Relaxed structures: Mo8Cr

Biaxial strain was applied to Mo8Cr in the (001) plane. Positive strain is tensile. The atoms and the rest of the lattice relaxed, so that the only stress is the imposed one.

Mo8Cr (I4/mmm), -2% biaxial strain in the (001) plane, relaxed in r2SCAN:
{"group": "I4/mmm", "cell": {"a": 9.169, "c": 3.166}, "sites": [["Cr", "2a", 0, 0, 0], ["Mo", "8h", 0.1635, 0.1635, 0.5], ["Mo", "8i", 0, 0.331, 0]]}

Mo8Cr (I4/mmm), -2% biaxial strain in the (001) plane, relaxed in PBEsol:
{"group": "I4/mmm", "cell": {"a": 9.111, "c": 3.147}, "sites": [["Cr", "2a", 0, 0, 0], ["Mo", "8h", 0.1637, 0.1637, 0.5], ["Mo", "8i", 0, 0.3311, 0]]}

Mo8Cr (I4/mmm), -2% biaxial strain in the (001) plane, relaxed in r2SCAN+rVV10:
{"group": "I4/mmm", "cell": {"a": 9.148, "c": 3.158}, "sites": [["Cr", "2a", 0, 0, 0], ["Mo", "8h", 0.1635, 0.1635, 0.5], ["Mo", "8i", 0, 0.3311, 0]]}

Mo8Cr (I4/mmm), -1% biaxial strain in the (001) plane, relaxed in r2SCAN:
{"group": "I4/mmm", "cell": {"a": 9.263, "c": 3.144}, "sites": [["Cr", "2a", 0, 0, 0], ["Mo", "8h", 0.1635, 0.1635, 0.5], ["Mo", "8i", 0, 0.331, 0]]}

Mo8Cr (I4/mmm), -1% biaxial strain in the (001) plane, relaxed in PBEsol:
{"group": "I4/mmm", "cell": {"a": 9.204, "c": 3.124}, "sites": [["Cr", "2a", 0, 0, 0], ["Mo", "8h", 0.1637, 0.1637, 0.5], ["Mo", "8i", 0, 0.3311, 0]]}

Mo8Cr (I4/mmm), -1% biaxial strain in the (001) plane, relaxed in r2SCAN+rVV10:
{"group": "I4/mmm", "cell": {"a": 9.241, "c": 3.137}, "sites": [["Cr", "2a", 0, 0, 0], ["Mo", "8h", 0.1635, 0.1635, 0.5], ["Mo", "8i", 0, 0.3311, 0]]}

Mo8Cr (I4/mmm), +1% biaxial strain in the (001) plane, relaxed in r2SCAN:
{"group": "I4/mmm", "cell": {"a": 9.45, "c": 3.106}, "sites": [["Cr", "2a", 0, 0, 0], ["Mo", "8h", 0.1635, 0.1635, 0.5], ["Mo", "8i", 0, 0.331, 0]]}

Mo8Cr (I4/mmm), +1% biaxial strain in the (001) plane, relaxed in PBEsol:
{"group": "I4/mmm", "cell": {"a": 9.389, "c": 3.085}, "sites": [["Cr", "2a", 0, 0, 0], ["Mo", "8h", 0.1637, 0.1637, 0.5], ["Mo", "8i", 0, 0.3311, 0]]}

Mo8Cr (I4/mmm), +1% biaxial strain in the (001) plane, relaxed in r2SCAN+rVV10:
{"group": "I4/mmm", "cell": {"a": 9.428, "c": 3.099}, "sites": [["Cr", "2a", 0, 0, 0], ["Mo", "8h", 0.1635, 0.1635, 0.5], ["Mo", "8i", 0, 0.331, 0]]}

Mo8Cr (I4/mmm), +2% biaxial strain in the (001) plane, relaxed in r2SCAN:
{"group": "I4/mmm", "cell": {"a": 9.543, "c": 3.087}, "sites": [["Cr", "2a", 0, 0, 0], ["Mo", "8h", 0.1635, 0.1635, 0.5], ["Mo", "8i", 0, 0.3309, 0]]}

Mo8Cr (I4/mmm), +2% biaxial strain in the (001) plane, relaxed in PBEsol:
{"group": "I4/mmm", "cell": {"a": 9.482, "c": 3.064}, "sites": [["Cr", "2a", 0, 0, 0], ["Mo", "8h", 0.1637, 0.1637, 0.5], ["Mo", "8i", 0, 0.331, 0]]}

Mo8Cr (I4/mmm), +2% biaxial strain in the (001) plane, relaxed in r2SCAN+rVV10:
{"group": "I4/mmm", "cell": {"a": 9.521, "c": 3.08}, "sites": [["Cr", "2a", 0, 0, 0], ["Mo", "8h", 0.1635, 0.1635, 0.5], ["Mo", "8i", 0, 0.331, 0]]}

Mo8Cr (I4/mmm), +2% biaxial strain in the (001) plane, other dimensions held, relaxed in r2SCAN:
{"group": "I4/mmm", "cell": {"a": 9.543, "c": 3.125}, "sites": [["Cr", "2a", 0, 0, 0], ["Mo", "8h", 0.1636, 0.1636, 0.5], ["Mo", "8i", 0, 0.3309, 0]]}

Mo8Cr (I4/mmm), +2% biaxial strain in the (001) plane, other dimensions held, relaxed in PBEsol:
{"group": "I4/mmm", "cell": {"a": 9.482, "c": 3.104}, "sites": [["Cr", "2a", 0, 0, 0], ["Mo", "8h", 0.1638, 0.1638, 0.5], ["Mo", "8i", 0, 0.331, 0]]}

Mo8Cr (I4/mmm), +2% biaxial strain in the (001) plane, other dimensions held, relaxed in r2SCAN+rVV10:
{"group": "I4/mmm", "cell": {"a": 9.521, "c": 3.118}, "sites": [["Cr", "2a", 0, 0, 0], ["Mo", "8h", 0.1636, 0.1636, 0.5], ["Mo", "8i", 0, 0.331, 0]]}
